Relaxed crystal structures

Ca3Pt2Cu (Pnma), relaxed in r2SCAN:
{"group": "Pnma", "cell": {"a": 11.471, "b": 4.231, "c": 11.329}, "sites": [["Ca", "4c", 0.05, 0.25, 0.121], ["Ca", "4c", 0.2075, 0.25, 0.8053], ["Ca", "4c", 0.3801, 0.25, 0.0602], ["Pt", "4c", 0.3066, 0.25, 0.498], ["Pt", "4c", 0.4762, 0.25, 0.8123], ["Cu", "4c", 0.1276, 0.25, 0.3703]]}

Sr3Pd2Cu (Pnma), relaxed in r2SCAN:
{"group": "Pnma", "cell": {"a": 12.252, "b": 4.384, "c": 12.415}, "sites": [["Sr", "4c", 0.0602, 0.25, 0.1241], ["Sr", "4c", 0.2049, 0.25, 0.8057], ["Sr", "4c", 0.3824, 0.25, 0.0557], ["Pd", "4c", 0.3011, 0.25, 0.486], ["Pd", "4c", 0.4673, 0.25, 0.8159], ["Cu", "4c", 0.1269, 0.25, 0.3689]]}

Sr3Pt2Cu (Pnma), relaxed in r2SCAN:
{"group": "Pnma", "cell": {"a": 12.039, "b": 4.369, "c": 12.239}, "sites": [["Sr", "4c", 0.0569, 0.25, 0.1222], ["Sr", "4c", 0.2031, 0.25, 0.8051], ["Sr", "4c", 0.3809, 0.25, 0.0563], ["Pt", "4c", 0.3037, 0.25, 0.4848], ["Pt", "4c", 0.469, 0.25, 0.8169], ["Cu", "4c", 0.1271, 0.25, 0.367]]}

Pr3CuSi2 (Pnma), relaxed in r2SCAN:
{"group": "Pnma", "cell": {"a": 11.897, "b": 4.271, "c": 11.936}, "sites": [["Pr", "4c", 0.0576, 0.25, 0.1238], ["Pr", "4c", 0.2038, 0.25, 0.8065], ["Pr", "4c", 0.3765, 0.25, 0.0634], ["Cu", "4c", 0.1293, 0.25, 0.3706], ["Si", "4c", 0.3054, 0.25, 0.4908], ["Si", "4c", 0.4677, 0.25, 0.8218]]}

Ca3Pd2Cu (Pnma), relaxed in r2SCAN:
{"group": "Pnma", "cell": {"a": 11.613, "b": 4.232, "c": 11.493}, "sites": [["Ca", "4c", 0.0532, 0.25, 0.1226], ["Ca", "4c", 0.2092, 0.25, 0.8054], ["Ca", "4c", 0.3819, 0.25, 0.0591], ["Pd", "4c", 0.3047, 0.25, 0.5004], ["Pd", "4c", 0.4752, 0.25, 0.81], ["Cu", "4c", 0.1275, 0.25, 0.3722]]}

La3Ir2Cu (Pnma), relaxed in r2SCAN:
{"group": "Pnma", "cell": {"a": 12.02, "b": 4.181, "c": 11.737}, "sites": [["La", "4c", 0.0615, 0.25, 0.1248], ["La", "4c", 0.197, 0.25, 0.8174], ["La", "4c", 0.3822, 0.25, 0.0658], ["Ir", "4c", 0.3235, 0.25, 0.4855], ["Ir", "4c", 0.4806, 0.25, 0.8199], ["Cu", "4c", 0.1313, 0.25, 0.3758]]}

La3Pt2Cu (Pnma), relaxed in r2SCAN:
{"group": "Pnma", "cell": {"a": 12.346, "b": 4.135, "c": 12.086}, "sites": [["La", "4c", 0.0594, 0.25, 0.1311], ["La", "4c", 0.2095, 0.25, 0.8242], ["La", "4c", 0.3782, 0.25, 0.0715], ["Pt", "4c", 0.3179, 0.25, 0.4948], ["Pt", "4c", 0.4895, 0.25, 0.8098], ["Cu", "4c", 0.1248, 0.25, 0.3824]]}
